Relaxed structures from a DFT study of these cases:
- methoxo(methyl)bis(methylcyclopentadienyl)hafnium adsorbed on a full inhibitor layer of butanal (bound by butanal → C4H7O* + ½ H2; 4.0 per nm²) on bare W(110)
- the reaction Hf(MeCp)2Me(OMe) → C14H19HfO* + H* (by C-H scission; Hf(MeCp)2Me(OMe) = methoxo(methyl)bis(methylcyclopentadienyl)hafnium) at a full inhibitor layer of butanal (bound by butanal → C4H7O* + ½ H2; 4.0 per nm²) on bare W(110)
- the reaction [C4H7O]* + Hf(MeCp)2Me(OMe) → Me* + [C4H7O]Hf(MeCp)2(OMe)* (Hf(MeCp)2Me(OMe) = methoxo(methyl)bis(methylcyclopentadienyl)hafnium) at a full inhibitor layer of butanal (bound by butanal → C4H7O* + ½ H2; 4.0 per nm²) on bare W(110)
- the reaction Hf(MeCp)2Me(OMe) → Hf(MeCp)2(OMe)* + Me* (Hf(MeCp)2Me(OMe) = methoxo(methyl)bis(methylcyclopentadienyl)hafnium) at a full inhibitor layer of butanal (bound by butanal → C4H7O* + ½ H2; 4.0 per nm²) on bare W(110)
- methoxo(methyl)bis(methylcyclopentadienyl)hafnium adsorbed on a full inhibitor layer of butanal (bound by butanal → C4H7O* + ½ H2; 4.0 per nm²), less one molecule per cell, on bare W(110)
- the reaction [C4H7O]* + Hf(MeCp)2Me(OMe) → Me* + [C4H7O]Hf(MeCp)2(OMe)* (Hf(MeCp)2Me(OMe) = methoxo(methyl)bis(methylcyclopentadienyl)hafnium) at a full inhibitor layer of butanal (bound by butanal → C4H7O* + ½ H2; 4.0 per nm²), less one molecule per cell, on bare W(110)
- the reaction Hf(MeCp)2Me(OMe) → C14H19HfO* + H* (by C-H scission; Hf(MeCp)2Me(OMe) = methoxo(methyl)bis(methylcyclopentadienyl)hafnium) at a full inhibitor layer of butanal (bound by butanal → C4H7O* + ½ H2; 4.0 per nm²), less one molecule per cell, on bare W(110)
- the reaction Hf(MeCp)2Me(OMe) → Hf(MeCp)2(OMe)* + Me* (Hf(MeCp)2Me(OMe) = methoxo(methyl)bis(methylcyclopentadienyl)hafnium) at a full inhibitor layer of butanal (bound by butanal → C4H7O* + ½ H2; 4.0 per nm²), less one molecule per cell, on bare W(110)

They can include metastable forms and reference structures, such as a clean host or a free molecule. Learned potentials proposed many of the starting structures, and made any amorphous part.

A slab (C38H62HfO7W84), relaxed in r2SCAN+rVV10 with the first 42 atoms held:
192
Lattice="12.9382 0 0 -5.9863 11.47 0 0 0 30" pbc="T T F"
W 3.862 0.273 6
W 11.586 0.819 6
W 6.373 1.365 6
W 1.159 1.912 6
W 8.883 2.458 6
W 3.669 3.004 6
W -1.545 3.55 6
W 6.179 4.096 6
W 0.965 4.643 6
W 8.69 5.189 6
W 3.476 5.735 6
W -1.738 6.281 6
W 5.986 6.827 6
W 0.772 7.374 6
W 8.497 7.92 6
W 3.283 8.466 6
W -1.931 9.012 6
W 5.793 9.558 6
W 0.579 10.104 6
W -4.635 10.651 6
W 3.09 11.197 6
W 0 0 8.235
W 7.724 0.546 8.235
W 2.51 1.092 8.235
W 10.235 1.639 8.235
W 5.021 2.185 8.235
W -0.193 2.731 8.235
W 7.531 3.277 8.235
W 2.317 3.823 8.235
W 10.042 4.37 8.235
W 4.828 4.916 8.235
W -0.386 5.462 8.235
W 7.338 6.008 8.235
W 2.124 6.554 8.235
W -3.09 7.101 8.235
W 4.635 7.647 8.235
W -0.579 8.193 8.235
W 7.145 8.739 8.235
W 1.931 9.285 8.235
W -3.283 9.832 8.235
W 4.441 10.378 8.235
W -0.772 10.924 8.235
W 6.371 1.359 10.41
W 8.689 5.181 10.409
W -1.932 9.005 10.408
W 3.863 0.265 10.489
W 11.584 0.826 10.47
W 1.167 1.897 10.486
W 8.875 2.465 10.475
W 3.655 3.001 10.51
W -1.547 3.557 10.452
W 6.18 4.086 10.488
W 0.963 4.649 10.469
W 3.485 5.722 10.487
W -1.746 6.288 10.473
W 5.973 6.824 10.509
W 0.77 7.382 10.451
W 8.498 7.91 10.487
W 3.281 8.473 10.47
W 5.803 9.545 10.486
W 0.572 10.113 10.474
W -4.648 10.648 10.508
W 3.086 11.205 10.451
W 10.233 1.63 12.558
W 4.992 2.153 12.645
W 7.534 3.258 12.565
W 2.27 3.823 12.645
W -0.389 5.457 12.556
W 7.317 5.972 12.638
W -3.084 7.084 12.562
W 4.594 7.646 12.646
W 1.931 9.277 12.559
W -3.305 9.802 12.638
W -0.769 10.907 12.564
W 6.909 11.467 12.648
W 7.696 0.539 12.768
W 2.497 1.069 12.836
W -0.202 2.766 12.757
W 10.013 4.363 12.77
W 4.82 4.893 12.834
W 2.111 6.594 12.753
W -0.605 8.184 12.761
W 7.138 8.716 12.828
W 4.428 10.414 12.751
O 1.175 0.42 14.386
C -1.178 4.25 14.446
O 3.482 4.269 14.373
O 5.822 8.074 14.374
C 9.457 0.414 14.459
C 1.169 8.058 14.459
C 4 1.896 14.638
C 4.439 3.293 14.621
C 6.355 5.699 14.645
C 6.78 7.099 14.62
C -4.266 9.515 14.643
C -3.848 10.918 14.627
O 8.092 0.554 14.696
H 9.991 1.386 14.683
O 10.4 4.398 14.7
H -0.637 5.222 14.661
O -0.198 8.184 14.687
H 1.694 9.038 14.676
H 2.905 1.917 14.854
C -0.451 3.069 14.942
H 5.262 5.709 14.861
H 7.583 9.514 14.876
C 4.185 10.692 14.945
C 1.892 6.882 14.96
H -1.164 2.343 15.342
H -3.473 7.602 15.324
H 5.122 3.583 15.415
H 7.121 3.803 15.408
H 1.183 6.163 15.378
H 7.469 7.395 15.404
H 3.468 9.977 15.358
H -3.161 11.215 15.413
H -1.238 11.468 15.372
H 12.033 0.152 15.512
H 3.781 7.79 15.469
H -2.402 8.952 15.538
H 5.832 1.331 15.593
H 1.382 4.031 15.55
H 8.195 5.153 15.599
C -3.455 8.663 15.621
C 4.773 1.058 15.652
C 7.14 4.872 15.668
H 3.607 6.109 15.928
C 3.078 7.066 15.891
C 5.338 10.89 15.911
C 0.656 3.317 15.951
H 5.88 9.942 15.986
H 1.199 2.379 16.105
H 0.5 10.307 16.23
C 4.262 1.254 17.079
C 6.634 5.094 17.093
C -3.921 8.817 17.068
H 0.32 8.765 17.082
C 0.121 9.837 17.146
H 7.948 0.817 17.207
H 3.227 0.913 17.186
H 5.603 4.747 17.214
H -0.416 4.772 17.163
H 7.975 8.51 17.194
H -0.97 9.966 17.168
H 10.412 0.843 17.273
H 4.279 2.314 17.349
C 0.117 3.825 17.289
H 6.645 6.159 17.342
C 2.726 7.482 17.319
C 4.881 11.321 17.302
H 6.863 2.185 17.426
H 2.381 8.515 17.376
H -3.856 9.863 17.383
H 8.606 2.429 17.5
H -0.586 3.109 17.725
H 1.94 6.844 17.735
H -3.31 8.221 17.748
H 4.135 10.628 17.702
H 4.881 0.714 17.799
C 7.798 1.74 17.767
H 7.253 4.572 17.824
H 0.924 3.988 18.009
H 3.6 7.399 17.971
H 5.723 11.358 18
O 0.724 10.403 18.266
H -0.914 7.74 18.614
C 7.758 1.502 19.239
H -2.146 10.133 19.213
H 9.715 0.546 19.672
C -0.752 7.569 19.679
H 5.744 2.264 19.8
H 0.223 7.094 19.799
C 8.766 0.914 20.031
H -1.507 6.852 20.015
H 3.374 9.573 20.014
C 6.674 1.802 20.104
C -1.588 9.992 20.128
Hf 0.818 10.763 20.166
H 2.214 8.293 20.36
C -0.845 8.835 20.465
C 2.494 9.321 20.615
H 4.084 0.449 21.198
C -1.452 10.94 21.168
C 8.335 0.905 21.385
C 7.051 1.472 21.433
C -0.247 9.08 21.725
H 2.813 9.316 21.663
H 8.898 0.523 22.223
C -0.622 10.369 22.164
H 6.445 1.612 22.314
H 0.392 8.391 22.256
H -0.326 10.833 23.091

A slab (C38H62HfO7W84), relaxed in r2SCAN+rVV10 with the first 42 atoms held:
192
Lattice="12.9382 0 0 -5.9863 11.47 0 0 0 30" pbc="T T F"
W 3.862 0.273 6
W 11.586 0.819 6
W 6.373 1.365 6
W 1.159 1.912 6
W 8.883 2.458 6
W 3.669 3.004 6
W -1.545 3.55 6
W 6.179 4.096 6
W 0.965 4.643 6
W 8.69 5.189 6
W 3.476 5.735 6
W -1.738 6.281 6
W 5.986 6.827 6
W 0.772 7.374 6
W 8.497 7.92 6
W 3.283 8.466 6
W -1.931 9.012 6
W 5.793 9.558 6
W 0.579 10.104 6
W -4.635 10.651 6
W 3.09 11.197 6
W 0 0 8.235
W 7.724 0.546 8.235
W 2.51 1.092 8.235
W 10.235 1.639 8.235
W 5.021 2.185 8.235
W -0.193 2.731 8.235
W 7.531 3.277 8.235
W 2.317 3.823 8.235
W 10.042 4.37 8.235
W 4.828 4.916 8.235
W -0.386 5.462 8.235
W 7.338 6.008 8.235
W 2.124 6.554 8.235
W -3.09 7.101 8.235
W 4.635 7.647 8.235
W -0.579 8.193 8.235
W 7.145 8.739 8.235
W 1.931 9.285 8.235
W -3.283 9.832 8.235
W 4.441 10.378 8.235
W -0.772 10.924 8.235
W 6.371 1.351 10.407
W 8.681 5.192 10.409
W 0.782 7.383 10.438
W -1.933 8.998 10.416
W 3.864 0.259 10.477
W 11.576 0.839 10.506
W 1.178 1.919 10.518
W 8.867 2.439 10.478
W 3.658 2.996 10.52
W -1.543 3.553 10.467
W 6.169 4.075 10.467
W 0.982 4.645 10.475
W 3.487 5.706 10.499
W -1.74 6.303 10.467
W 5.974 6.828 10.498
W 8.497 7.923 10.49
W 3.288 8.475 10.466
W 5.807 9.559 10.484
W 0.58 10.112 10.47
W -4.653 10.652 10.503
W 3.093 11.212 10.46
W 7.494 3.238 12.548
W -0.38 5.493 12.514
W 1.927 9.265 12.547
W -0.756 10.897 12.543
W 5.006 2.14 12.634
W 9.897 4.423 12.597
W 7.273 5.978 12.588
W -3.026 7.079 12.646
W 4.597 7.63 12.632
W 10.256 1.653 12.658
W 2.123 6.578 12.746
W -3.301 9.763 12.651
W 6.945 11.459 12.659
W 7.719 0.536 12.787
W 2.545 1.015 12.794
W -0.23 2.748 12.772
W 2.214 3.835 12.804
W 4.793 4.892 12.828
W -0.588 8.193 12.772
W 7.113 8.733 12.821
W 4.446 10.433 12.757
C -1.623 4.761 14.248
H 9.981 3.123 14.34
O -2.824 5.581 14.349
O 1.24 0.433 14.396
O 3.629 4.245 14.447
C 1.165 8.05 14.436
O 5.829 8.051 14.374
C 9.436 0.273 14.518
C 11.103 3.29 14.538
C 4.569 3.232 14.633
C 6.368 5.683 14.623
C 6.803 7.081 14.587
C -3.804 10.905 14.625
O 8.059 0.416 14.73
C 4.151 1.825 14.682
C 1.119 3.274 14.697
O -0.201 8.16 14.717
H 1.679 9.029 14.671
C -4.253 9.514 14.676
H -0.776 5.226 14.793
H 9.971 1.166 14.881
H 0.291 2.558 14.861
H 5.287 5.694 14.874
C 1.899 6.861 14.925
H 7.585 9.536 14.858
C 4.14 10.503 14.942
H 3.094 1.735 14.954
H 0.84 4.197 15.212
H 1.889 2.797 15.299
H 7.213 3.79 15.306
H 3.404 9.781 15.292
H 5.309 3.511 15.374
H 1.189 6.158 15.378
H 7.504 7.373 15.363
H 3.814 7.74 15.436
H -3.083 11.189 15.388
H -1.014 11.402 15.382
H 6.058 1.282 15.511
H 8.225 5.186 15.533
H -3.507 7.632 15.495
C 5.01 1.002 15.64
C 7.188 4.85 15.604
H 5.971 11.4 15.632
C -3.513 8.699 15.738
H -2.458 8.991 15.709
C 3.042 7.112 15.89
C 11.226 2.874 16.018
H 5.803 9.704 16.011
C 5.25 10.646 15.967
H 11.543 1.832 16.104
H 3.525 6.157 16.119
H 9.113 2.506 16.394
H -0.907 3.473 16.453
H -0.956 6.688 16.642
C 9.938 3.094 16.807
H 9.643 4.144 16.775
H -0.213 9.201 16.908
H 2.187 4.401 16.987
C 6.696 4.982 17.045
H 2.236 8.811 17.007
C 4.589 1.217 17.095
H 5.661 4.64 17.146
C -4.088 8.921 17.137
C 2.563 7.781 17.169
H 7.799 8.621 17.185
H 10.084 0.405 17.349
H 3.575 0.846 17.28
H 4.59 2.283 17.341
H 6.73 6.028 17.366
H -4.044 9.978 17.415
C 4.734 10.988 17.366
H 1.624 7.245 17.463
H 7.31 4.397 17.734
C -1.043 6.73 17.721
H 5.268 0.714 17.787
H 4.132 10.167 17.766
H 10.056 2.798 17.855
H -3.541 8.345 17.889
C -0.528 9.267 17.95
H 3.283 7.763 17.988
H -1.414 9.907 17.985
C 2.073 4.401 18.062
H 5.557 11.17 18.064
H -1.676 4.678 18.313
H 0.192 3.259 18.384
C -0.864 7.917 18.493
H 0.255 9.764 18.528
C -1.436 5.688 18.597
C 1.032 3.794 18.799
H 3.894 5.498 18.759
C 2.99 4.957 19.003
Hf 0.869 6.245 19.221
C -1.125 7.587 19.84
C -1.452 6.205 19.921
C 1.275 4.028 20.182
H 2.579 9.47 20.212
C 2.522 4.706 20.308
O 1.809 7.575 20.271
H -1.047 8.264 20.678
H -1.74 5.669 20.813
C 1.945 8.836 20.843
H 0.67 3.67 21.004
H 0.976 9.339 20.963
H 3.791 6.003 21.437
C 3.193 5.103 21.578
H 2.415 8.76 21.829
H 3.855 4.305 21.926
H 2.467 5.301 22.368

A slab (C38H62HfO7W84, net moment 0.8 μB), relaxed in r2SCAN+rVV10 with the first 42 atoms held:
192
Lattice="12.9382 0 0 -5.9863 11.47 0 0 0 30" pbc="T T F"
W 3.862 0.273 6
W 11.586 0.819 6
W 6.373 1.365 6
W 1.159 1.912 6
W 8.883 2.458 6
W 3.669 3.004 6
W -1.545 3.55 6
W 6.179 4.096 6
W 0.965 4.643 6
W 8.69 5.189 6
W 3.476 5.735 6
W -1.738 6.281 6
W 5.986 6.827 6
W 0.772 7.374 6
W 8.497 7.92 6
W 3.283 8.466 6
W -1.931 9.012 6
W 5.793 9.558 6
W 0.579 10.104 6
W -4.635 10.651 6
W 3.09 11.197 6
W 0 0 8.235
W 7.724 0.546 8.235
W 2.51 1.092 8.235
W 10.235 1.639 8.235
W 5.021 2.185 8.235
W -0.193 2.731 8.235
W 7.531 3.277 8.235
W 2.317 3.823 8.235
W 10.042 4.37 8.235
W 4.828 4.916 8.235
W -0.386 5.462 8.235
W 7.338 6.008 8.235
W 2.124 6.554 8.235
W -3.09 7.101 8.235
W 4.635 7.647 8.235
W -0.579 8.193 8.235
W 7.145 8.739 8.235
W 1.931 9.285 8.235
W -3.283 9.832 8.235
W 4.441 10.378 8.235
W -0.772 10.924 8.235
W 6.371 1.351 10.406
W 8.681 5.192 10.409
W 0.782 7.382 10.439
W -1.933 8.999 10.415
W 3.864 0.259 10.477
W 11.576 0.839 10.506
W 1.178 1.919 10.519
W 8.867 2.439 10.478
W 3.657 2.996 10.521
W -1.542 3.553 10.467
W 6.17 4.075 10.468
W 0.982 4.645 10.475
W 3.487 5.705 10.501
W -1.741 6.304 10.466
W 5.974 6.828 10.499
W 8.497 7.923 10.49
W 3.288 8.473 10.467
W 5.807 9.558 10.483
W 0.58 10.111 10.47
W -4.653 10.652 10.503
W 3.092 11.212 10.459
W 7.494 3.238 12.55
W -0.378 5.495 12.513
W 1.928 9.263 12.548
W -0.756 10.897 12.545
W 5.008 2.138 12.629
W 9.898 4.421 12.597
W 7.274 5.977 12.586
W -3.025 7.081 12.648
W 4.593 7.628 12.633
W -3.3 9.763 12.647
W 10.257 1.653 12.657
W 6.943 11.459 12.659
W 7.721 0.535 12.785
W 2.543 1.017 12.794
W -0.229 2.747 12.774
W 2.211 3.837 12.808
W 4.793 4.891 12.829
W 2.119 6.58 12.754
W -0.588 8.194 12.773
W 7.114 8.732 12.819
W 4.447 10.433 12.754
C -1.625 4.769 14.244
H 9.977 3.131 14.333
O -2.827 5.588 14.341
O 1.24 0.428 14.391
O 3.632 4.23 14.441
O 5.83 8.049 14.366
C 1.166 8.053 14.444
C 9.44 0.269 14.514
C 11.099 3.3 14.535
C 4.567 3.215 14.636
C 6.361 5.68 14.618
C 6.798 7.077 14.587
C -3.809 10.898 14.625
O 8.062 0.411 14.723
C 4.145 1.811 14.673
C 1.115 3.275 14.699
O -0.202 8.17 14.707
H 1.682 9.031 14.675
C -4.256 9.508 14.671
H -0.779 5.237 14.786
H 7.58 9.531 14.848
H 9.974 1.165 14.872
H 3.088 1.725 14.946
H 0.285 2.561 14.866
H 5.278 5.694 14.867
C 1.884 6.864 14.944
C 4.15 10.504 14.938
H 0.839 4.199 15.21
H 1.883 2.8 15.305
H 7.203 3.785 15.297
H 3.423 9.774 15.29
H -1.009 11.372 15.321
H 5.303 3.493 15.38
H 1.165 6.177 15.402
H 7.499 7.367 15.363
H 3.828 7.693 15.409
H -3.088 11.181 15.388
H 6.053 1.257 15.494
H 8.215 5.179 15.533
H -3.511 7.624 15.486
C 5.006 0.966 15.612
C 7.178 4.844 15.6
H 5.981 11.41 15.616
C -3.52 8.69 15.734
H -2.465 8.984 15.713
C 3.046 7.104 15.894
C 11.211 2.881 16.016
H 5.817 9.715 16.006
C 5.263 10.656 15.958
H 11.545 1.844 16.1
H 3.5 6.136 16.129
H 9.09 2.504 16.339
H -0.939 3.493 16.468
C 9.909 3.077 16.787
H 9.619 4.128 16.789
H -1.029 6.393 16.864
C 6.683 4.973 17.04
H 2.272 8.825 16.982
H -0.286 8.915 17.007
C 4.586 1.127 17.073
H 1.971 4.439 17.089
H 5.644 4.642 17.14
C -4.102 8.904 17.131
H 3.569 0.76 17.246
C 2.62 7.807 17.176
H 7.783 8.609 17.172
H 10.095 0.417 17.335
H 4.601 2.181 17.365
H 6.727 6.016 17.366
H -4.053 9.958 17.418
C 4.75 11.004 17.356
H 1.773 7.269 17.631
H 5.261 0.584 17.738
H 7.292 4.379 17.726
H 10.008 2.743 17.823
H 4.157 10.183 17.765
C -1.155 6.501 17.934
H 3.424 7.854 17.916
H -3.56 8.319 17.878
H 5.576 11.199 18.047
C -0.57 9.03 18.054
H -1.412 9.728 18.096
C 1.904 4.336 18.163
H 0.082 3.087 18.456
H -1.87 4.499 18.609
C -0.971 7.719 18.647
H 0.261 9.492 18.592
C -1.617 5.517 18.847
C 0.922 3.612 18.882
H 3.7 5.452 18.881
C 2.842 4.834 19.109
Hf 0.686 6.019 19.524
C -1.286 7.465 20
C -1.67 6.103 20.139
H 2.504 9.282 20.125
C 1.218 3.726 20.267
C 2.435 4.454 20.403
O 1.713 7.412 20.397
H -1.211 8.183 20.804
C 1.899 8.716 20.844
H -2.014 5.625 21.043
H 0.946 9.245 20.975
H 0.669 3.267 21.076
H 3.675 5.722 21.599
C 3.137 4.778 21.68
H 2.425 8.721 21.805
H 3.859 3.996 21.932
H 2.434 4.859 22.51

A slab (C38H62HfO7W84), relaxed in r2SCAN+rVV10 with the first 42 atoms held:
192
Lattice="12.9382 0 0 -5.9863 11.47 0 0 0 30" pbc="T T F"
W 3.862 0.273 6
W 11.586 0.819 6
W 6.373 1.365 6
W 1.159 1.912 6
W 8.883 2.458 6
W 3.669 3.004 6
W -1.545 3.55 6
W 6.179 4.096 6
W 0.965 4.643 6
W 8.69 5.189 6
W 3.476 5.735 6
W -1.738 6.281 6
W 5.986 6.827 6
W 0.772 7.374 6
W 8.497 7.92 6
W 3.283 8.466 6
W -1.931 9.012 6
W 5.793 9.558 6
W 0.579 10.104 6
W -4.635 10.651 6
W 3.09 11.197 6
W 0 0 8.235
W 7.724 0.546 8.235
W 2.51 1.092 8.235
W 10.235 1.639 8.235
W 5.021 2.185 8.235
W -0.193 2.731 8.235
W 7.531 3.277 8.235
W 2.317 3.823 8.235
W 10.042 4.37 8.235
W 4.828 4.916 8.235
W -0.386 5.462 8.235
W 7.338 6.008 8.235
W 2.124 6.554 8.235
W -3.09 7.101 8.235
W 4.635 7.647 8.235
W -0.579 8.193 8.235
W 7.145 8.739 8.235
W 1.931 9.285 8.235
W -3.283 9.832 8.235
W 4.441 10.378 8.235
W -0.772 10.924 8.235
W 6.374 1.356 10.419
W 8.69 5.184 10.411
W 0.769 7.378 10.448
W -1.934 9.004 10.406
W 3.865 0.267 10.492
W 11.582 0.828 10.471
W 1.166 1.897 10.487
W 8.878 2.47 10.476
W 3.656 2.999 10.505
W -1.546 3.557 10.455
W 6.18 4.088 10.489
W 0.964 4.645 10.467
W 3.484 5.719 10.484
W -1.747 6.29 10.473
W 5.973 6.825 10.508
W 8.495 7.909 10.488
W 3.278 8.471 10.467
W 5.803 9.546 10.486
W 0.57 10.105 10.474
W -4.65 10.647 10.51
W 3.085 11.204 10.45
W -0.387 5.456 12.549
W 12.897 0.002 12.646
W 10.238 1.627 12.572
W 7.555 3.275 12.564
W 2.278 3.814 12.64
W -3.091 7.086 12.559
W 4.585 7.647 12.64
W 1.921 9.268 12.559
W -3.314 9.79 12.643
W -0.775 10.871 12.552
W 4.972 2.167 12.672
W 7.298 5.975 12.655
W 2.11 6.583 12.75
W 4.425 10.408 12.736
W 7.724 0.51 12.764
W 2.505 1.058 12.825
W -0.207 2.772 12.77
W 10.006 4.362 12.768
W 4.801 4.909 12.828
W -0.609 8.18 12.774
W 7.135 8.714 12.837
H 6.64 2.006 13.637
O 1.179 0.429 14.374
C -1.161 4.279 14.435
O 3.468 4.256 14.396
O 5.787 8.115 14.374
C 9.481 0.35 14.493
C 1.135 8.059 14.452
C 4.425 3.279 14.63
H -0.614 5.251 14.647
C 6.287 5.739 14.642
C 6.741 7.135 14.617
C -3.842 10.925 14.615
O 8.128 0.443 14.726
H 10.021 1.323 14.71
C 4.016 1.873 14.684
O 10.418 4.449 14.7
O -0.227 8.2 14.708
H 1.672 9.029 14.68
C -4.269 9.523 14.651
H 5.184 5.785 14.816
H 2.931 1.853 14.92
C 1.858 6.87 14.937
H 7.58 9.535 14.876
C 4.232 10.635 14.946
C -0.451 3.099 14.964
H 1.148 6.138 15.331
H 3.526 9.897 15.333
H -1.185 2.396 15.37
H 5.141 3.579 15.385
H 7.416 7.42 15.421
H -3.511 7.634 15.438
H -3.155 11.226 15.401
H -1.143 11.445 15.363
H 1.632 3.471 15.517
H 7.008 3.865 15.472
H 3.708 7.803 15.545
H 12.03 0.151 15.568
H 5.896 1.339 15.568
H 9.158 2.888 15.646
H -2.419 8.977 15.584
C 4.849 1.035 15.659
C 6.979 4.929 15.733
C -3.476 8.708 15.675
H 8.033 5.228 15.767
C 2.971 7.099 15.942
C 5.374 10.832 15.921
C 0.659 3.343 15.992
H 5.963 9.911 15.953
H 3.497 6.15 16.086
H 0.467 4.288 16.515
H 0.972 1.274 16.562
C 8.897 2.58 16.656
H 8.2 1.757 16.829
C 0.73 2.23 17.03
C 4.405 1.178 17.114
H 5.267 4.806 17.074
C 6.313 5.127 17.094
H -1.653 5.247 17.055
C -3.956 8.966 17.104
H 1.937 8.561 17.177
H 3.382 0.823 17.262
C 2.452 7.602 17.289
H 7.957 8.612 17.256
H -3.951 10.038 17.322
C 4.901 11.153 17.339
H 10.36 0.641 17.365
H 4.427 2.228 17.422
H 6.317 6.183 17.381
H -0.231 2.116 17.536
O 9.378 3.241 17.629
H -1.188 6.864 17.568
H 1.738 6.895 17.721
H 4.217 10.381 17.705
H 5.058 0.611 17.782
H 1.484 2.445 17.792
H 8.686 6.027 17.771
H -3.32 8.47 17.839
H 6.825 4.562 17.876
C -1.357 5.842 17.922
H 3.268 7.74 18.006
H 5.745 11.221 18.031
H -0.407 5.462 18.298
C 9.137 5.921 18.745
H 8.409 0.655 18.902
H 6.534 2.583 19.041
C -2.411 5.805 18.977
H -0.687 3.434 19.442
H 11.616 1.802 19.627
Hf 9.436 3.601 19.638
C 8.273 1.355 19.714
C 7.285 2.372 19.788
C -1.426 2.833 19.979
C 8.456 5.845 19.98
H 7.389 5.922 20.12
C -2.237 5.651 20.377
H 4.564 11.405 20.422
C 9.047 1.387 20.895
H -1.289 5.52 20.877
H -1.134 2.84 21.035
C 7.454 3.045 21.018
C 9.432 5.679 20.998
C 10.078 0.388 21.294
H 6.857 3.867 21.381
C 8.559 2.461 21.686
H 10.858 0.832 21.912
H 3.624 11.056 21.871
H 9.238 5.591 22.056
H 8.942 2.748 22.655

A slab (C38H62HfO7W84), relaxed in r2SCAN+rVV10 with the first 42 atoms held:
192
Lattice="12.9382 0 0 -5.9863 11.47 0 0 0 30" pbc="T T F"
W 3.862 0.273 6
W 11.586 0.819 6
W 6.373 1.365 6
W 1.159 1.912 6
W 8.883 2.458 6
W 3.669 3.004 6
W -1.545 3.55 6
W 6.179 4.096 6
W 0.965 4.643 6
W 8.69 5.189 6
W 3.476 5.735 6
W -1.738 6.281 6
W 5.986 6.827 6
W 0.772 7.374 6
W 8.497 7.92 6
W 3.283 8.466 6
W -1.931 9.012 6
W 5.793 9.558 6
W 0.579 10.104 6
W -4.635 10.651 6
W 3.09 11.197 6
W 0 0 8.235
W 7.724 0.546 8.235
W 2.51 1.092 8.235
W 10.235 1.639 8.235
W 5.021 2.185 8.235
W -0.193 2.731 8.235
W 7.531 3.277 8.235
W 2.317 3.823 8.235
W 10.042 4.37 8.235
W 4.828 4.916 8.235
W -0.386 5.462 8.235
W 7.338 6.008 8.235
W 2.124 6.554 8.235
W -3.09 7.101 8.235
W 4.635 7.647 8.235
W -0.579 8.193 8.235
W 7.145 8.739 8.235
W 1.931 9.285 8.235
W -3.283 9.832 8.235
W 4.441 10.378 8.235
W -0.772 10.924 8.235
W 6.374 1.357 10.42
W 8.69 5.183 10.411
W 0.769 7.378 10.448
W -1.933 9.004 10.405
W 3.084 11.204 10.449
W 3.866 0.268 10.495
W 11.58 0.828 10.471
W 1.167 1.896 10.485
W 8.877 2.469 10.477
W 3.656 2.999 10.507
W -1.548 3.557 10.454
W 6.18 4.086 10.49
W 0.964 4.647 10.467
W 3.483 5.719 10.483
W -1.746 6.29 10.473
W 5.973 6.825 10.508
W 8.495 7.909 10.488
W 3.279 8.471 10.466
W 5.802 9.546 10.485
W 0.57 10.105 10.475
W -4.65 10.648 10.509
W 12.895 0.001 12.645
W 10.229 1.626 12.576
W 7.554 3.271 12.569
W 2.276 3.816 12.639
W -0.383 5.454 12.551
W -3.089 7.085 12.56
W 4.587 7.647 12.642
W 1.924 9.269 12.559
W -3.31 9.789 12.638
W -0.775 10.871 12.554
W 4.976 2.164 12.684
W 7.299 5.973 12.652
W 2.111 6.583 12.75
W 4.426 10.41 12.734
W 7.72 0.507 12.765
W 2.499 1.062 12.831
W -0.211 2.77 12.756
W 10.008 4.362 12.762
W 4.804 4.909 12.827
W -0.608 8.18 12.776
W 7.133 8.713 12.835
H 6.637 2.01 13.661
O 1.169 0.422 14.38
C -1.145 4.272 14.442
O 3.463 4.277 14.392
C 1.139 8.066 14.448
O 5.787 8.107 14.377
C 9.475 0.341 14.502
C 4.41 3.295 14.635
C 6.751 7.134 14.615
C -4.264 9.516 14.638
C -3.849 10.92 14.608
O 8.117 0.396 14.728
H 9.984 1.328 14.729
C 3.988 1.893 14.675
O 10.434 4.451 14.696
H -0.587 5.233 14.662
C 6.312 5.733 14.65
O -0.222 8.212 14.708
H 1.681 9.036 14.673
H 2.886 1.905 14.846
H 7.579 9.525 14.844
C -0.457 3.068 14.943
H 5.216 5.756 14.854
C 1.859 6.875 14.938
C 4.252 10.64 14.945
H -1.193 2.365 15.346
H 1.14 6.155 15.337
H 3.572 9.884 15.345
H 4.785 0.009 15.435
H 5.119 3.589 15.404
H 7.431 7.426 15.411
H -3.159 11.213 15.389
H 7.055 3.864 15.481
H -3.512 7.639 15.465
H 11.997 0.251 15.557
H 1.408 3.967 15.551
H 3.708 7.805 15.555
H -2.435 8.992 15.618
C 4.715 1.064 15.736
C 7.068 4.937 15.712
H 8.125 5.218 15.661
C -3.492 8.715 15.688
H 5.757 1.403 15.782
H 6.076 9.995 15.843
H 9.468 3.101 15.916
C 0.676 3.251 15.935
C 2.969 7.101 15.948
C 5.417 10.864 15.889
H 1.197 2.294 16.034
H 3.495 6.153 16.097
H 8.237 1.774 16.481
C 8.993 2.526 16.711
H 3.014 0.857 17.082
C 4.055 1.191 17.109
C 6.523 5.193 17.117
C -4.012 8.992 17.1
H 5.501 4.817 17.227
H 1.933 8.571 17.169
H 7.911 8.607 17.238
C 0.185 3.701 17.31
H -0.267 4.696 17.256
H 6.497 6.265 17.332
C 2.439 7.608 17.29
H -4.053 10.069 17.287
C 4.984 11.056 17.339
H 10.307 0.446 17.448
H 4.042 2.234 17.437
H 10.335 4.955 17.425
H 7.665 0.014 17.541
H -0.575 3.012 17.693
H 1.713 6.908 17.714
H 4.446 10.175 17.701
H 9.12 6.167 17.843
H 4.578 0.606 17.867
O 9.306 2.788 17.918
H 7.145 4.713 17.877
H -3.372 8.545 17.862
H 6.391 2.437 18.022
H 1.005 3.745 18.033
H 3.246 7.742 18.016
H 5.846 11.218 17.993
C -2.887 5.702 18.168
H -2.112 6.473 18.165
H 0.615 10.55 18.582
C 1.483 11.217 18.581
H 2.333 10.639 18.946
C 6.628 2.166 19.04
C 7.2 0.936 19.445
C 9.908 5.114 19.532
H -1.116 4.023 19.823
Hf 8.891 2.794 19.913
H 10.091 0.229 20.04
H 11.349 1.452 20.234
C 6.45 2.987 20.177
H 6.024 3.978 20.185
C -2.072 4.332 20.22
H 7.885 5.79 20.156
C 8.786 5.242 20.389
C 10.328 1.181 20.525
C 7.383 1.009 20.849
C 6.918 2.263 21.305
H 7.811 0.23 21.461
C 10.364 4.027 21.512
H 10.346 0.99 21.604
C 9.078 4.592 21.621
H 6.906 2.601 22.329
H 10.878 3.456 22.269
H 8.434 4.554 22.485
